Relaxed structures: Im-3m Li(111) on P63/mmc Pm(0001)

4 cells of Li(111) on 7 of Pm(0001), with [01-1] along [5-4-10]; the film is strained by −1.4% and −1.4% in the plane and +0.9% along its normal. The learned potential PET-MAD placed the film on the substrate, for up to three pairs of terminations. DFT then relaxed up to 6 Å on each side of the interface, with the rest of the substrate held and the rest of the film rigid, and the same atoms of each slab alone.

The interface (Li48Pm28), relaxed in r2SCAN+rVV10:
76
Lattice="-1.8302 9.5102 0 -7.321 -6.3401 0 0 0 35.84" pbc="T T F"
Pm -7.306 -4.234 6.996
Pm -5.476 -1.064 6.996
Pm -1.815 -1.063 6.996
Pm -7.306 2.107 6.996
Pm -3.645 2.107 6.996
Pm -5.476 5.277 6.996
Pm -1.815 5.277 6.996
Pm -5.472 -3.179 9.853
Pm -7.302 -0.009 9.853
Pm -3.641 -0.009 9.853
Pm -9.132 3.161 9.853
Pm -5.472 3.161 9.853
Pm -1.811 3.161 9.853
Pm -3.641 6.331 9.853
Pm -5.501 1.038 12.745
Pm -3.648 -2.154 12.762
Pm -1.881 1.028 12.829
Pm -7.333 4.207 12.763
Pm -3.606 4.258 12.818
Pm -1.802 7.378 12.778
Pm -7.252 -2.193 12.877
Pm -5.458 3.162 15.536
Pm -3.929 -0.071 15.636
Pm -7.39 0.091 15.592
Pm -0.039 0.067 15.609
Pm -3.62 6.594 15.648
Pm -5.291 -3.365 15.754
Pm -1.858 3.222 15.768
Li -6.833 -2.057 18.109
Li -2.361 0.858 18.141
Li -3.978 4.88 18.149
Li -7.356 2.3 18.199
Li -3.702 -1.953 18.627
Li -7.075 -4.812 18.714
Li -4.602 2.348 18.713
Li -1.485 6.175 18.676
Li -5.691 0.021 19.509
Li -2.886 8.325 19.506
Li -6.364 4.919 19.569
Li -1.924 3.378 19.683
Li -6.467 -2.553 20.974
Li -3 0.726 20.989
Li -7.429 2.304 21.032
Li -3.714 5.627 20.979
Li -7.543 -5.144 21.749
Li -8.274 -0.386 21.736
Li -4.689 2.958 21.734
Li -3.805 -1.915 21.8
Li -5.608 0.244 22.812
Li -6.591 4.949 22.82
Li -2.866 8.086 22.804
Li -1.968 3.368 22.852
Li -6.563 -2.445 24.006
Li -2.903 0.725 24.006
Li -7.478 2.31 24.006
Li -3.818 5.48 24.006
Li -7.477 -5.083 24.886
Li -3.817 -1.913 24.886
Li -8.393 -0.328 24.886
Li -4.732 2.842 24.886
Li -5.648 0.203 26.016
Li -1.988 3.373 26.016
Li -6.563 4.958 26.016
Li -2.903 8.128 26.016
Li -6.563 -2.439 27.049
Li -2.902 0.731 27.049
Li -7.478 2.316 27.049
Li -3.817 5.486 27.049
Li -7.479 -5.078 27.735
Li -3.818 -1.908 27.735
Li -8.394 -0.323 27.735
Li -4.733 2.847 27.735
Li -5.648 0.208 29.079
Li -1.988 3.378 29.079
Li -6.563 4.963 29.079
Li -2.903 8.133 29.079

The strained slab of Im-3m Li(111) alone (Li48), relaxed in r2SCAN+rVV10:
48
Lattice="-1.8302 9.5102 0 -7.321 -6.3401 0 0 0 25.6" pbc="T T F"
Li -6.693 -2.211 7.073
Li -3.032 0.959 7.073
Li -7.608 2.544 7.073
Li -3.947 5.714 7.073
Li -3.949 -1.687 8.344
Li -0.289 1.483 8.344
Li -4.864 3.068 8.344
Li -1.204 6.238 8.344
Li -5.778 0.43 9.065
Li -2.118 3.6 9.065
Li -6.693 5.185 9.065
Li -3.033 8.355 9.065
Li -6.692 -2.207 10.182
Li -3.032 0.963 10.182
Li -7.607 2.548 10.182
Li -3.947 5.718 10.182
Li -3.949 -1.682 11.271
Li -0.288 1.488 11.271
Li -4.864 3.073 11.271
Li -1.204 6.243 11.271
Li -5.78 0.431 12.205
Li -2.119 3.601 12.205
Li -6.695 5.186 12.205
Li -3.034 8.357 12.205
Li -6.695 -2.209 13.325
Li -3.034 0.961 13.325
Li -7.61 2.546 13.325
Li -3.95 5.716 13.325
Li -3.949 -1.677 14.206
Li -0.288 1.493 14.206
Li -4.864 3.078 14.206
Li -1.203 6.248 14.206
Li -5.78 0.439 15.336
Li -2.119 3.609 15.336
Li -6.695 5.194 15.336
Li -3.034 8.364 15.336
Li -6.694 -2.203 16.368
Li -3.034 0.967 16.368
Li -7.61 2.552 16.368
Li -3.949 5.722 16.368
Li -3.95 -1.672 17.055
Li -0.29 1.498 17.055
Li -4.865 3.083 17.055
Li -1.205 6.253 17.055
Li -5.78 0.444 18.398
Li -2.119 3.614 18.398
Li -6.695 5.199 18.398
Li -3.035 8.369 18.398
